Relaxed point defects in Bi2S3 (Pnma)

Each is one defect in a periodic cell, named by the atoms that it adds and removes. Nearby atoms may have rearranged, and its site needn't be the most stable one. Unless it was free, the lattice is the bulk crystal's, which may come from another functional.

One interstitial Cu atom (Bi48CuS72, charge +1), relaxed in r2SCAN+rVV10:
121
Lattice="-11.3613 0 11.0762 11.3613 0 11.0762 0 11.9616 11.0762" pbc="T T T"
Bi 0.047 0.954 1.945
S 2.392 1.016 3.391
S -0.598 2.986 4.136
Bi 1.753 2.983 5.287
Bi -1.865 0.996 5.9
S 4.275 0.991 6.165
S 0.534 0.988 6.973
S 0.535 4.985 6.973
S -2.452 2.989 7.683
S 3.221 2.989 8.94
Bi -0.158 2.982 9.158
Bi -0.172 6.97 9.162
S -5.121 0.996 9.637
S 6.222 1 9.65
S -5.12 4.981 9.636
S -1.412 1.007 10.457
S -1.411 4.964 10.457
S -1.397 8.965 10.45
Bi -7.521 0.964 10.672
Bi 3.832 0.997 10.724
Bi 3.832 4.979 10.723
Bi -3.818 2.989 11.422
Bi 7.492 2.989 11.428
Bi -3.872 6.982 11.432
S 1.368 2.989 11.711
S 1.366 6.971 11.71
S 1.352 10.962 11.723
S -6.276 2.994 12.526
S 5.106 2.99 12.507
S 5.104 6.98 12.506
Bi 0.128 1.001 13.017
Bi 0.127 4.982 13.018
Bi 0.127 8.962 13.017
S -3.253 1.002 13.212
S 8.101 0.993 13.214
S -3.251 4.975 13.212
S 8.102 4.983 13.214
S -3.262 8.972 13.213
Cu -8.413 2.982 13.396
S 2.424 0.998 14.472
S -8.966 4.952 14.469
S 2.422 4.972 14.474
S 2.42 8.958 14.485
Bi -5.533 0.999 14.69
Bi 5.81 1.001 14.687
Bi -5.53 4.988 14.687
Bi 5.811 4.988 14.686
Bi -5.546 8.967 14.677
Bi 5.815 8.982 14.676
S -0.568 2.987 15.19
S -0.572 6.969 15.201
S -0.567 10.965 15.191
S -4.304 2.99 15.995
S 7.047 2.992 15.988
S -4.299 6.98 15.988
S 7.049 6.983 15.984
S -4.313 10.963 15.986
Bi 1.824 2.984 16.262
Bi -9.557 7.027 16.308
Bi 1.83 6.958 16.252
Bi 1.802 10.905 16.307
Bi -1.844 0.991 16.955
Bi -1.844 4.985 16.958
Bi 9.497 4.978 16.976
Bi -1.858 8.968 16.98
S 4.287 0.983 17.243
S -7.084 4.979 17.24
S 4.287 4.989 17.242
S -7.079 8.958 17.243
S 4.282 8.976 17.243
S 0.544 0.989 18.042
S 0.544 4.981 18.043
S 0.555 8.982 18.038
Bi -5.862 2.982 18.543
Bi 5.515 2.983 18.545
Bi 5.531 6.979 18.537
Bi -5.83 10.948 18.538
Bi -5.847 6.958 18.552
Bi 5.514 10.969 18.553
S -2.453 2.987 18.747
S -2.428 6.98 18.754
S 8.907 6.981 18.761
S -2.455 10.96 18.763
S 3.221 2.989 20.003
S -8.136 6.974 20.015
S 3.227 6.992 20
S -8.136 10.949 20.001
S 3.226 10.966 20.015
Bi -0.178 2.98 20.149
Bi -0.146 6.963 20.24
Bi -0.172 10.955 20.239
S -5.139 4.975 20.726
S -5.136 8.964 20.73
S 6.225 8.973 20.73
S -1.389 0.996 21.52
S -1.387 4.97 21.521
S -1.395 8.964 21.528
Bi 3.842 5.013 21.751
Bi -7.523 8.956 21.804
Bi 3.837 8.981 21.804
Bi -3.87 6.975 22.503
Bi -3.873 10.959 22.508
Bi 7.489 10.966 22.503
S 1.338 2.986 22.829
S 1.354 6.975 22.799
S 1.366 10.967 22.786
S 5.103 6.976 23.58
S -6.258 10.964 23.58
S 5.103 10.96 23.583
Bi 0.052 5.029 24.102
Bi 0.128 8.981 24.094
S -3.262 8.966 24.288
S 2.422 8.971 25.561
S -0.565 6.968 26.266
S -0.571 10.966 26.275
S -4.299 10.967 27.063
Bi 1.831 10.975 27.324
Bi -1.858 8.969 28.054
S 0.555 8.954 29.112
S -2.427 10.957 29.828
Bi -0.148 10.96 31.316

One interstitial Cu atom (Bi48CuS72, charge +2, atomic moments summing to 0.7 μB), loosely relaxed in r2SCAN+rVV10:
121
Lattice="-11.3613 0 11.0762 11.3613 0 11.0762 0 11.9616 11.0762" pbc="T T T"
Bi -0.007 0.927 1.965
S 2.415 1.038 3.374
S -0.613 2.988 4.141
Bi 1.713 2.983 5.326
Bi -1.889 1.002 5.913
S 4.261 0.994 6.157
S 0.521 0.985 6.969
S 0.522 4.99 6.968
S -2.464 2.99 7.694
S 3.201 2.991 8.943
Bi -0.158 2.984 9.166
Bi -0.178 6.969 9.174
S -5.125 0.996 9.639
S -5.126 4.98 9.639
S 6.221 1.002 9.654
S -1.418 1.016 10.464
S -1.42 4.96 10.464
S -1.397 8.97 10.452
Bi -7.521 0.948 10.659
Bi 3.832 1.003 10.731
Bi 3.833 4.974 10.731
Bi -3.804 2.989 11.427
Bi 7.487 2.99 11.428
Bi -3.878 6.99 11.438
S 1.368 2.989 11.714
S 1.36 6.958 11.708
S 1.34 10.962 11.749
S -6.267 2.99 12.544
S 5.112 2.99 12.52
S 5.104 6.977 12.512
Bi 0.121 1.011 13.021
Bi 0.12 4.975 13.02
Bi 0.11 8.944 13.01
S -3.246 1.002 13.217
S 8.105 0.991 13.217
S -3.248 4.975 13.215
S 8.106 4.986 13.217
S -3.259 8.972 13.218
Cu -8.429 2.987 13.4
S 2.427 1.003 14.472
S -8.939 4.935 14.463
S 2.427 4.968 14.471
S 2.405 8.936 14.487
Bi -5.514 0.994 14.698
Bi 5.809 1 14.698
Bi -5.513 4.995 14.699
Bi 5.809 4.992 14.699
Bi -5.548 8.965 14.675
Bi 5.812 8.989 14.675
S -0.571 2.989 15.205
S -0.571 6.962 15.208
S -0.579 10.963 15.179
S -4.292 2.991 16.011
S 7.042 2.993 15.999
S -4.293 6.989 16
S 7.047 6.995 15.994
S -4.314 10.955 15.996
Bi 1.84 6.934 16.248
Bi 1.831 2.987 16.263
Bi -9.585 7.095 16.334
Bi 1.771 10.839 16.327
Bi -1.841 0.972 16.94
Bi -1.839 5.01 16.94
Bi 9.474 4.977 16.99
Bi -1.877 8.969 16.984
S 4.286 0.977 17.245
S -7.097 4.981 17.233
S 4.286 4.992 17.245
S -7.085 8.945 17.243
S 4.273 8.985 17.243
S 0.563 9.007 18.019
S 0.541 1.01 18.057
S 0.544 4.971 18.055
Bi -5.89 2.983 18.541
Bi 5.529 6.989 18.536
Bi -5.832 10.937 18.537
Bi 5.511 2.982 18.556
Bi -5.857 6.948 18.555
Bi 5.5 10.98 18.555
S -2.442 2.994 18.742
S -2.412 6.995 18.762
S 8.897 6.989 18.77
S -2.463 10.955 18.77
S 3.207 2.99 20.011
S -8.137 6.967 20.023
S 3.22 7.001 20.005
S -8.141 10.942 20.005
S 3.221 10.975 20.023
Bi -0.192 2.985 20.082
Bi -0.136 6.957 20.263
Bi -0.177 10.961 20.252
S -5.139 4.976 20.731
S -5.137 8.965 20.733
S 6.222 8.975 20.731
S -1.375 0.997 21.525
S -1.37 4.981 21.53
S -1.392 8.967 21.533
Bi 3.839 5.03 21.735
Bi -7.521 8.945 21.809
Bi 3.839 8.994 21.81
Bi -3.871 6.98 22.507
Bi -3.876 10.953 22.514
Bi 7.485 10.963 22.505
S 1.347 6.977 22.833
S 1.362 10.981 22.787
S 1.341 2.987 22.911
S 5.101 6.972 23.587
S -6.258 10.971 23.586
S 5.1 10.967 23.588
Bi 0.002 5.057 24.124
Bi 0.114 9.002 24.091
S -3.258 8.968 24.296
S 2.407 9 25.569
S -0.575 6.974 26.259
S -0.572 10.978 26.285
S -4.293 10.961 27.076
Bi 1.838 11.004 27.327
Bi -1.876 8.974 28.061
S 0.562 8.932 29.098
S -2.417 10.952 29.837
Bi -0.139 10.972 31.337

One interstitial Ag atom (AgBi24S36, charge +1), relaxed in r2SCAN+rVV10:
61
Lattice="0 0 11.0762 11.3613 0 0 0 11.9616 0" pbc="T T T"
Bi 7.647 3.016 0.239
Bi 7.468 7.016 0.319
Bi 7.458 10.973 0.315
S 1.2 2.937 0.645
S 1.323 6.948 0.65
S 1.315 10.934 0.65
S 5.254 3.052 1.341
S 5.083 6.994 1.415
S 5.075 10.996 1.413
Bi 11.333 0.908 1.971
Bi 11.359 5.014 1.97
Bi 0.094 8.944 1.959
S 8.117 1.016 2.095
S 8.131 5 2.098
S 8.083 8.989 2.119
Ag 3.053 2.92 2.36
S 2.359 8.954 3.448
S 2.259 0.877 3.482
S 2.296 5.041 3.456
Bi 5.853 1.027 3.578
Bi 5.858 5.016 3.568
Bi 5.797 9.004 3.559
S 10.719 2.977 4.134
S 10.748 6.969 4.157
S 10.743 10.931 4.173
S 7.051 3.025 4.905
S 7.041 7.027 4.89
S 7.039 11.002 4.89
Bi 1.692 2.956 5.305
Bi 1.762 7.008 5.273
Bi 1.763 10.854 5.293
Bi 9.46 0.972 5.9
Bi 9.459 4.992 5.899
Bi 9.44 8.963 5.923
S 4.257 0.987 6.123
S 4.264 4.986 6.124
S 4.261 8.971 6.142
S 0.495 0.992 6.994
S 0.498 4.968 6.985
S 0.495 8.947 7.003
Bi 5.469 2.988 7.422
Bi 5.501 6.97 7.43
Bi 5.499 10.969 7.429
S 8.877 2.986 7.681
S 8.89 6.97 7.698
S 8.888 10.954 7.696
S 3.176 3.008 8.906
S 3.197 7.001 8.911
S 3.193 10.977 8.912
Bi 11.157 2.995 9.077
Bi 11.178 6.986 9.192
Bi 11.176 10.962 9.198
S 6.237 1.011 9.601
S 6.24 5.003 9.589
S 6.196 8.985 9.628
S 9.917 1.01 10.44
S 9.928 4.986 10.447
S 9.919 8.978 10.458
Bi 3.846 0.985 10.635
Bi 3.857 5.02 10.642
Bi 3.818 8.982 10.714

One interstitial Ag atom (AgBi24S36, charge +3), loosely relaxed in r2SCAN+rVV10:
61
Lattice="0 0 11.0762 11.3613 0 0 0 11.9616 0" pbc="T T T"
Bi 7.54 3.111 0.212
Bi 7.472 10.972 0.211
Bi 7.489 7.054 0.377
S 1.321 6.929 0.681
S 1.362 10.962 0.723
S 1.385 2.887 0.775
S 5.151 3.034 1.377
S 5.065 7.004 1.363
S 5.143 11.087 1.416
Bi 11.207 0.931 1.688
S 8.308 1.05 1.964
Bi 0.045 4.977 2.033
Bi 0.068 8.956 1.972
S 8.075 5.02 2.106
S 8.061 9.026 2.106
Ag 2.905 2.503 2.7
Bi 6.14 1.054 3.388
S 2.345 8.936 3.448
S 2.355 4.964 3.469
Bi 5.8 5.041 3.588
Bi 5.756 9.063 3.565
S 10.748 6.932 4.121
S 10.752 10.97 4.125
S 3.404 0.648 4.191
S 10.758 2.941 4.176
S 7.006 7.064 4.878
S 6.991 11.002 4.927
S 7.04 3.118 4.957
Bi 1.78 6.991 5.204
Bi 1.652 10.71 5.383
Bi 1.628 3.165 5.499
Bi 9.381 4.956 5.837
Bi 9.468 0.936 5.879
Bi 9.396 8.923 5.915
S 4.233 8.983 6.145
S 3.886 1.019 6.222
S 4.24 5.038 6.155
S 0.467 0.978 7.003
S 0.456 4.991 6.998
S 0.46 8.867 7.002
Bi 5.508 7.016 7.41
Bi 5.483 3.122 7.497
Bi 5.451 10.937 7.466
S 8.898 2.974 7.684
S 8.887 6.936 7.685
S 8.912 10.916 7.705
S 3.166 3.021 8.885
S 3.193 7.041 8.933
S 3.166 10.985 8.921
Bi 11.155 3.013 9.031
Bi 11.232 10.906 9.113
Bi 11.153 6.955 9.281
S 6.225 1.037 9.559
S 6.183 4.978 9.553
S 6.177 9.051 9.59
S 9.962 0.975 10.364
S 9.945 4.931 10.508
S 9.938 8.972 10.478
Bi 3.842 1.022 10.632
Bi 3.79 5.063 10.677
Bi 3.798 8.987 10.715

One interstitial Ag atom (AgBi24S36, charge -1), loosely relaxed in r2SCAN+rVV10:
61
Lattice="0 0 11.0762 11.3613 0 0 0 11.9616 0" pbc="T T T"
Bi 7.512 10.871 0.335
Bi 7.552 3.032 0.428
Bi 7.498 6.972 0.361
S 1.475 10.597 0.357
S 1.471 3.129 0.458
S 1.352 6.967 0.649
Ag 1.773 0.758 1.44
S 5.12 10.939 1.4
S 5.112 2.996 1.469
S 5.11 6.979 1.451
Bi 10.511 1.724 1.695
Bi 11.334 4.877 1.807
Bi 0.115 8.971 1.875
S 7.981 0.901 2.137
S 8.105 5.024 2.19
S 8.128 8.951 2.165
S 2.404 4.927 3.395
S 2.421 8.996 3.388
S 2.699 1.019 3.641
Bi 5.77 5.007 3.627
Bi 5.828 8.981 3.614
Bi 5.624 1.02 3.781
S 10.806 6.972 4.1
S 10.837 10.99 4.164
S 10.868 2.984 4.282
S 7.069 3.019 4.872
S 7.057 6.998 4.924
S 7.077 10.966 4.901
Bi 1.839 6.944 5.114
Bi 1.84 10.904 5.235
Bi 1.929 3.048 5.26
Bi 9.569 9.012 5.823
Bi 9.597 0.994 5.881
Bi 9.534 5.051 5.88
S 4.336 4.944 6.183
S 4.329 8.946 6.182
S 4.442 0.982 6.305
S 0.598 0.987 7.036
S 0.575 5.041 6.978
S 0.582 8.944 6.966
Bi 5.699 3.02 7.497
Bi 5.537 6.964 7.505
Bi 5.704 10.877 7.486
S 8.958 3.036 7.64
S 8.961 7.002 7.672
S 8.951 10.938 7.657
S 3.353 3.003 8.896
S 3.233 6.94 8.93
S 3.362 10.95 8.889
Bi 11.259 3.03 9.051
Bi 11.268 10.906 9.092
Bi 11.243 7.016 9.167
S 6.437 0.998 9.581
S 6.28 8.924 9.635
S 6.278 4.979 9.692
S 9.918 1.019 10.252
S 9.966 5.022 10.42
S 9.927 8.979 10.452
Bi 4.041 0.981 10.583
Bi 3.81 8.959 10.734
Bi 3.844 4.941 10.757

One interstitial Ag atom (AgBi24S36, atomic moments summing to 0.7 μB), relaxed in r2SCAN+rVV10:
61
Lattice="0 0 11.0762 11.3613 0 0 0 11.9616 0" pbc="T T T"
S 1.462 10.553 0.327
Bi 7.508 10.864 0.322
Bi 7.488 3.033 0.36
Bi 7.52 6.96 0.355
S 1.406 3.047 0.554
S 1.367 6.949 0.669
S 5.104 2.983 1.434
S 5.128 6.962 1.445
S 5.121 10.94 1.393
Ag 1.936 0.617 1.469
Bi 10.596 1.488 1.778
Bi 0.12 4.963 1.908
Bi 0.108 8.967 1.9
S 7.987 0.937 2.116
S 8.141 4.978 2.166
S 8.131 8.948 2.152
S 2.422 4.97 3.423
S 2.408 9.012 3.397
Bi 5.833 5.011 3.591
Bi 5.826 8.976 3.586
S 2.691 1.064 3.672
Bi 5.639 1.018 3.787
S 10.805 6.979 4.121
S 10.83 11.02 4.127
S 10.855 3.017 4.241
S 7.079 3.008 4.891
S 7.066 6.997 4.914
S 7.077 10.964 4.882
Bi 1.84 6.996 5.151
Bi 1.83 10.95 5.231
Bi 1.889 3.084 5.307
Bi 9.543 9.025 5.829
Bi 9.567 1.035 5.906
Bi 9.517 5.055 5.893
S 4.322 4.949 6.152
S 4.319 8.945 6.157
S 4.435 0.975 6.295
S 0.583 1.01 7.022
S 0.557 5.043 6.993
S 0.56 8.972 6.971
Bi 5.676 3.032 7.469
Bi 5.499 6.961 7.482
Bi 5.7 10.87 7.457
S 8.928 10.962 7.645
S 8.954 3.035 7.671
S 8.948 7.021 7.667
S 3.315 3.013 8.881
S 3.216 6.951 8.929
S 3.359 10.935 8.865
Bi 11.258 3.049 9.113
Bi 11.244 10.914 9.069
Bi 11.209 7.004 9.155
S 6.429 0.996 9.553
S 6.306 8.921 9.628
S 6.254 4.984 9.677
S 9.916 1.015 10.309
S 9.967 5.011 10.448
S 9.929 8.987 10.444
Bi 4.036 0.991 10.522
Bi 3.832 4.956 10.743
Bi 3.855 8.976 10.719

One interstitial Ag atom (AgBi24S36, charge +2, atomic moments summing to 0.7 μB), relaxed in r2SCAN+rVV10:
61
Lattice="0 0 11.0762 11.3613 0 0 0 11.9616 0" pbc="T T T"
Bi 7.687 2.994 0.254
Bi 7.521 7 0.333
Bi 7.516 10.955 0.321
S 1.217 2.967 0.664
S 1.374 6.95 0.671
S 1.377 10.965 0.669
S 5.317 3.018 1.395
S 5.134 6.972 1.421
S 5.135 10.982 1.424
Bi 0.136 8.962 1.947
Bi 11.349 0.91 1.988
Bi 11.347 5.052 1.971
S 8.188 0.993 2.104
S 8.185 4.987 2.107
S 8.14 8.971 2.125
Ag 3.045 2.966 2.285
S 2.354 5.041 3.44
S 2.405 8.971 3.446
S 2.358 0.913 3.453
Bi 5.918 1.008 3.591
Bi 5.911 5.002 3.589
Bi 5.849 8.987 3.571
S 10.764 2.984 4.132
S 10.79 6.985 4.151
S 10.794 10.948 4.162
S 7.106 3.01 4.923
S 7.098 7.015 4.909
S 7.1 10.969 4.905
Bi 1.731 3 5.307
Bi 1.8 7.057 5.269
Bi 1.811 10.881 5.278
Bi 9.504 0.979 5.891
Bi 9.495 5.01 5.89
Bi 9.476 8.972 5.918
S 4.299 0.964 6.118
S 4.303 4.962 6.125
S 4.301 8.946 6.148
S 0.543 1.005 6.992
S 0.541 4.972 6.982
S 0.563 8.963 6.978
Bi 5.496 2.97 7.436
Bi 5.549 6.949 7.436
Bi 5.536 10.95 7.434
S 8.92 2.991 7.68
S 8.952 6.984 7.698
S 8.945 10.958 7.7
S 3.211 2.985 8.92
S 3.247 6.982 8.918
S 3.242 10.96 8.922
Bi 11.186 2.996 9.041
Bi 11.228 6.987 9.199
Bi 11.216 10.966 9.187
S 6.285 0.994 9.613
S 6.29 4.967 9.594
S 6.254 8.968 9.626
S 9.98 1.009 10.448
S 9.974 4.997 10.443
S 9.977 8.984 10.462
Bi 3.899 0.95 10.645
Bi 3.909 5.011 10.635
Bi 3.883 8.959 10.719

One interstitial B atom (BBi24S36, charge +3), loosely relaxed in r2SCAN+rVV10:
61
Lattice="0 0 11.0762 11.3613 0 0 0 11.9616 0" pbc="T T T"
Bi 7.482 6.951 0.333
Bi 7.481 10.948 0.336
S 1.362 6.938 0.711
S 1.368 10.971 0.705
S 1.521 2.966 0.814
S 5.111 6.963 1.422
S 5.113 10.959 1.427
S 4.621 2.979 1.651
Bi 0.104 8.961 1.944
Bi 0.051 0.958 2.026
S 8.065 1.1 2.008
S 8.067 4.847 2.005
Bi 0.039 5.005 2.033
S 8.146 8.95 2.117
B 2.799 2.987 2.269
S 2.463 1.333 3.283
S 2.462 4.629 3.267
S 2.411 8.985 3.435
Bi 5.857 1.018 3.595
Bi 5.861 4.969 3.6
Bi 5.877 8.972 3.557
S 10.871 6.905 4.119
S 10.85 11.039 4.123
S 10.771 2.993 4.197
S 7.085 2.993 4.931
S 7.113 6.983 4.911
S 7.102 10.962 4.907
Bi 1.847 7.14 5.317
Bi 1.826 10.863 5.291
Bi 1.758 3 5.4
Bi 9.499 0.993 5.883
Bi 9.504 5.038 5.881
Bi 9.44 8.99 5.914
S 4.282 0.941 6.123
S 4.283 4.975 6.116
S 4.309 8.935 6.147
S 0.646 8.993 6.878
S 0.549 0.98 6.983
S 0.561 5.031 6.972
Bi 5.473 2.964 7.419
Bi 5.542 6.941 7.446
Bi 5.544 10.944 7.437
S 8.98 3.01 7.705
S 9.014 7.035 7.695
S 9.005 10.934 7.696
S 3.197 2.984 8.908
Bi 11.292 3.019 8.948
S 3.216 6.984 8.903
S 3.225 10.946 8.902
Bi 11.287 6.989 9.268
Bi 11.284 10.983 9.265
S 6.24 8.955 9.619
S 6.257 1.033 9.659
S 6.242 4.908 9.658
S 10.088 1.103 10.476
S 10.062 4.945 10.473
S 10.008 8.995 10.468
Bi 3.84 0.95 10.654
Bi 3.834 5.015 10.662
Bi 3.876 8.962 10.711
Bi 7.878 2.966 11.075

One interstitial B atom (BBi24S36, charge +1), loosely relaxed in r2SCAN+rVV10:
61
Lattice="0 0 11.0762 11.3613 0 0 0 11.9616 0" pbc="T T T"
Bi 7.48 2.936 0.317
Bi 7.459 6.964 0.358
Bi 7.519 10.946 0.368
S 1.476 7.071 0.514
S 1.442 10.932 0.608
S 1.295 3.053 0.943
S 5.111 2.951 1.426
S 5.127 10.951 1.438
S 5.093 6.987 1.462
Bi 10.693 5.813 1.622
Bi 0.119 8.974 1.824
Bi 0.101 0.908 1.946
S 8.137 0.977 2.137
S 8.035 4.902 2.125
S 8.127 8.96 2.137
B 0.816 4.039 2.487
S 2.309 4.851 3.299
S 2.455 0.865 3.403
S 2.397 8.871 3.391
Bi 5.857 1.003 3.618
Bi 5.836 8.966 3.601
Bi 5.777 4.961 3.698
S 11.073 3.14 3.799
S 10.808 10.901 4.136
S 10.755 6.945 4.264
S 7.065 6.951 4.894
S 7.066 10.979 4.929
S 7.069 3.016 4.956
Bi 1.949 2.805 5.237
Bi 1.811 6.887 5.188
Bi 1.867 10.842 5.152
Bi 9.508 0.87 5.938
Bi 9.54 4.988 5.934
Bi 9.527 8.934 5.879
S 4.293 0.984 6.177
S 4.25 4.938 6.155
S 4.305 8.924 6.169
S 0.579 1.012 6.897
S 0.577 8.897 6.948
S 0.584 4.882 6.976
Bi 5.477 2.953 7.522
Bi 5.516 6.938 7.499
Bi 5.511 10.91 7.494
S 8.972 2.912 7.717
S 8.946 6.934 7.664
S 8.985 10.975 7.693
S 3.246 6.94 8.937
S 3.233 10.95 8.936
S 3.186 2.982 9.006
Bi 11.236 2.928 9.082
Bi 11.312 6.991 9.065
Bi 11.323 10.956 9.208
S 6.218 0.97 9.645
S 6.253 8.935 9.605
S 6.208 4.971 9.678
S 9.942 4.963 10.288
S 9.997 8.995 10.373
S 10.027 0.944 10.477
Bi 3.846 8.946 10.726
Bi 3.857 0.963 10.776
Bi 3.819 4.974 10.784

One interstitial B atom (BBi24S36, charge +2, atomic moments summing to 0.7 μB), loosely relaxed in r2SCAN+rVV10:
61
Lattice="0 0 11.0762 11.3613 0 0 0 11.9616 0" pbc="T T T"
Bi 7.814 2.967 0.246
Bi 7.48 6.962 0.348
Bi 7.486 10.948 0.349
S 1.354 6.945 0.706
S 1.37 10.965 0.698
S 1.536 2.96 0.782
S 5.102 6.965 1.428
S 5.108 10.964 1.428
S 4.626 2.984 1.649
Bi 0.076 8.962 1.935
Bi 0.037 0.961 1.973
Bi 0.002 4.985 1.982
S 8.119 1.016 2.11
S 8.116 4.934 2.104
S 8.126 8.956 2.132
B 2.796 2.988 2.258
S 2.445 4.629 3.247
S 2.463 1.345 3.27
S 2.411 8.988 3.399
Bi 5.841 1.009 3.616
Bi 5.846 4.981 3.625
Bi 5.843 8.973 3.586
S 10.87 6.899 4.071
S 10.863 11.043 4.089
S 10.769 2.996 4.192
S 7.081 2.997 4.921
S 7.091 6.997 4.92
S 7.089 10.96 4.919
Bi 1.854 7.119 5.26
Bi 1.839 10.85 5.267
Bi 1.758 3.004 5.393
Bi 9.517 0.988 5.871
Bi 9.517 5.032 5.874
Bi 9.46 8.985 5.911
S 4.294 0.948 6.139
S 4.293 4.963 6.133
S 4.281 8.94 6.137
S 0.674 8.971 6.817
S 0.557 0.985 6.972
S 0.566 5.036 6.962
Bi 5.506 2.96 7.452
Bi 5.534 6.941 7.462
Bi 5.551 10.949 7.455
S 8.973 3.009 7.668
S 9.021 7.046 7.683
S 9.028 10.921 7.683
S 3.214 2.979 8.894
S 3.213 6.992 8.907
S 3.227 10.933 8.906
Bi 11.24 3.017 8.978
Bi 11.305 7.019 9.277
Bi 11.316 10.966 9.267
S 6.274 0.993 9.609
S 6.253 4.958 9.621
S 6.236 8.956 9.644
S 10.037 4.977 10.436
S 10.057 1.074 10.451
S 9.979 9.006 10.482
Bi 3.876 0.947 10.638
Bi 3.864 5.005 10.643
Bi 3.863 8.959 10.726

One interstitial Cl atom (Bi24ClS36, charge -1), relaxed in r2SCAN+rVV10:
61
Lattice="0 0 11.0762 11.3613 0 0 0 11.9616 0" pbc="T T T"
Bi 7.653 2.977 0.108
Bi 7.497 6.973 0.292
Bi 7.498 10.932 0.278
S 1.327 6.984 0.614
S 1.324 10.932 0.617
S 1.351 2.977 0.726
S 5.306 2.951 1.125
S 5.122 6.929 1.414
S 5.119 10.998 1.408
Bi 0.002 0.961 1.919
Bi 0.005 5.006 1.924
Bi 0.067 8.96 1.91
S 8.205 1.011 2.004
S 8.176 4.925 2.017
S 8.093 8.962 2.086
S 2.184 0.83 3.417
S 2.194 5.163 3.416
S 2.342 8.981 3.383
Bi 5.99 0.988 3.57
Bi 5.961 5.021 3.61
Bi 5.817 8.983 3.59
Cl 4.125 2.989 3.803
S 10.665 2.998 4.068
S 10.669 7.04 4.153
S 10.672 10.92 4.165
S 7.208 3.007 4.922
S 7.124 7.078 4.912
S 7.116 10.888 4.912
Bi 1.7 2.997 5.102
Bi 1.722 7.039 5.185
Bi 1.721 10.919 5.188
Bi 9.437 8.991 5.911
Bi 9.508 1.009 5.96
Bi 9.506 5.004 5.952
S 4.341 0.874 6.112
S 4.352 5.061 6.131
S 4.249 8.934 6.091
S 0.551 1.014 6.985
S 0.55 4.992 6.98
S 0.474 8.975 7.016
Bi 5.498 2.961 7.356
Bi 5.524 7.003 7.446
Bi 5.506 10.903 7.437
S 8.975 3.005 7.733
S 8.896 6.964 7.727
S 8.898 10.998 7.728
S 3.223 2.984 8.883
S 3.237 6.988 8.932
S 3.227 10.919 8.925
Bi 11.308 3.01 9.148
Bi 11.22 7.014 9.127
Bi 11.233 10.958 9.129
S 6.25 0.945 9.518
S 6.26 4.998 9.536
S 6.213 8.955 9.691
S 10.006 1.025 10.377
S 9.998 5.006 10.391
S 9.924 8.999 10.43
Bi 3.905 1.012 10.69
Bi 3.91 4.934 10.694
Bi 3.806 8.951 10.728

One interstitial Cl atom (Bi24ClS36, charge +1), loosely relaxed in r2SCAN+rVV10:
61
Lattice="0 0 11.0762 11.3613 0 0 0 11.9616 0" pbc="T T T"
Bi 7.598 7.002 0.4
Bi 7.535 3.012 0.457
Bi 7.464 10.942 0.467
S 1.32 11.068 0.621
S 1.486 7.048 0.705
Cl 1.671 3.142 0.772
S 5.206 6.971 1.48
S 5.138 3.005 1.55
S 5.049 10.957 1.557
Bi 0.185 9.022 1.915
Bi 0.198 5.117 2.105
S 8.169 0.969 2.182
S 8.255 4.98 2.18
S 8.203 8.941 2.22
Bi 0.209 0.922 2.323
S 2.522 5.021 3.437
S 2.488 9.073 3.406
S 2.566 1.056 3.48
Bi 5.885 8.979 3.65
Bi 5.894 1.013 3.676
Bi 5.941 4.973 3.666
S 10.923 6.962 4.056
S 10.896 3.035 4.172
S 10.903 11.033 4.179
S 7.172 3.002 4.986
S 7.131 6.995 4.98
S 7.111 10.969 4.953
Bi 1.952 3.076 5.245
Bi 1.974 7.082 5.182
Bi 1.964 10.978 5.286
Bi 9.576 5.06 5.904
Bi 9.522 8.934 5.862
Bi 9.632 1.03 5.99
S 4.366 0.964 6.223
S 4.377 4.935 6.197
S 4.345 8.941 6.205
S 0.616 8.998 6.825
S 0.659 5.105 6.899
S 0.652 1.041 7.059
Bi 5.578 2.964 7.544
Bi 5.588 6.956 7.542
Bi 5.59 10.938 7.532
S 9.009 10.85 7.609
S 9.107 3.093 7.737
S 9.062 7.037 7.689
S 3.309 2.995 8.993
Bi 0.067 3.305 8.991
S 3.303 6.955 8.979
S 3.292 10.935 8.996
Bi 11.347 10.877 9.138
Bi 0.015 7.102 9.218
S 6.234 0.952 9.729
S 6.341 4.99 9.659
S 6.294 8.937 9.685
S 9.439 0.512 9.901
S 10.164 5.177 10.426
S 10.021 8.971 10.479
Bi 3.867 0.937 10.784
Bi 3.982 4.97 10.781
Bi 3.914 8.916 10.791
S 10.298 1.988 11.025

One interstitial Cl atom (Bi24ClS36, charge +3), loosely relaxed in r2SCAN+rVV10:
61
Lattice="0 0 11.0762 11.3613 0 0 0 11.9616 0" pbc="T T T"
Bi 7.536 3.047 0.399
Bi 7.594 10.965 0.392
Bi 7.597 7.026 0.519
Cl 1.449 2.935 0.651
S 1.348 6.955 0.688
S 1.351 10.924 0.694
S 5.146 3.009 1.496
S 5.162 6.983 1.548
S 5.175 10.936 1.533
Bi 0.068 8.951 1.928
Bi 0.153 0.881 2.111
Bi 0.052 5.062 2.123
S 8.107 1.018 2.219
S 8.172 4.973 2.239
S 8.095 9.035 2.263
S 2.395 4.962 3.437
S 2.449 1.01 3.501
Bi 5.817 1.008 3.472
S 2.37 8.966 3.466
Bi 5.813 5.037 3.671
Bi 5.76 9.022 3.812
S 10.701 2.989 4.112
S 10.766 6.915 4.095
S 10.74 11.007 4.073
S 6.923 2.978 5.029
S 7.075 7.054 4.978
S 6.815 11.097 5.086
Bi 1.699 3.018 5.217
Bi 1.806 6.991 5.22
Bi 1.735 10.915 5.238
Bi 9.341 0.948 5.839
Bi 9.433 5.033 5.876
Bi 9.429 8.946 6.014
S 4.36 5.114 6.118
S 4.254 8.983 6.296
S 0.324 0.988 6.926
S 3.911 1.197 6.872
S 0.411 4.981 6.984
S 0.504 8.965 6.956
Bi 5.7 3.258 7.495
Bi 5.543 7.046 7.533
S 8.785 2.988 7.663
S 8.902 6.983 7.736
S 8.844 10.95 7.723
Bi 5.533 10.879 7.814
S 2.84 1.727 8.583
S 2.988 3.768 8.634
Bi 11.009 3.002 9.045
S 3.258 6.966 9.06
Bi 11.22 6.957 9.213
S 3.233 10.786 9.155
Bi 11.153 11.016 9.186
S 6.265 5.023 9.745
S 6.199 1.013 9.752
S 6.221 8.983 9.779
S 9.945 1.002 10.543
S 9.964 4.995 10.503
S 9.938 8.987 10.486
Bi 3.931 5.082 10.94
Bi 3.799 8.836 10.904
Bi 3.93 0.744 11.013
